Relaxed point defects in Pt2InSb (P-6m2)

Each is one defect in a periodic cell, named by the atoms that it adds and removes. Nearby atoms may have rearranged, and its site needn't be the most stable one. Unless it was free, the lattice is the bulk crystal's, which may come from another functional.

One Pt vacancy (In12Pt23Sb12), relaxed in r2SCAN:
47
Lattice="8.2904 0 -5.4807 -4.1452 7.1797 -5.4807 4.1452 7.1797 5.4807" pbc="T T T"
Sb 4.144 4.813 -8.172
Sb 2.096 8.364 -8.172
Sb 6.196 8.362 -8.172
Pt 4.145 7.18 -6.93
Pt 6.21 3.56 -6.848
Pt -0.022 7.201 -6.848
Pt 6.247 10.778 -6.848
In 8.296 2.264 -5.466
In 4.148 2.399 -5.465
In -2.187 6.043 -5.466
In 2.058 6.001 -5.48
In 6.21 5.961 -5.48
In 0.004 9.567 -5.465
In 4.168 9.577 -5.48
In 8.284 9.572 -5.465
In 6.327 13.232 -5.466
Pt 6.276 3.539 -4.099
Pt 2.059 3.596 -4.099
Pt -0.073 7.155 -4.099
Pt 4.145 7.18 -4.122
Pt 8.292 7.165 -4.099
Pt 2.085 10.778 -4.099
Pt 6.233 10.845 -4.099
Sb 4.163 4.775 -2.771
Sb 2.054 8.366 -2.771
Sb 6.218 8.397 -2.771
Sb -0.004 4.778 -2.7
Sb 8.3 4.787 -2.7
Sb 4.14 11.974 -2.7
Pt 2.078 3.567 -1.373
Pt 6.202 3.588 -1.366
Pt 0.006 7.195 -1.366
Pt 4.145 7.18 -1.4
Pt 8.308 7.196 -1.373
Pt 2.05 10.776 -1.373
Pt 6.228 10.757 -1.366
In 2.075 5.95 -0.002
In 6.245 6.001 -0.002
In 4.116 9.588 -0.002
Pt 4.145 7.18 1.324
Pt 2.032 3.528 1.379
Pt 8.364 7.176 1.379
Pt 2.039 10.835 1.379
Sb 4.128 4.778 2.693
Sb 2.074 8.395 2.693
Sb 6.234 8.366 2.693
Pt 4.145 7.18 4.062
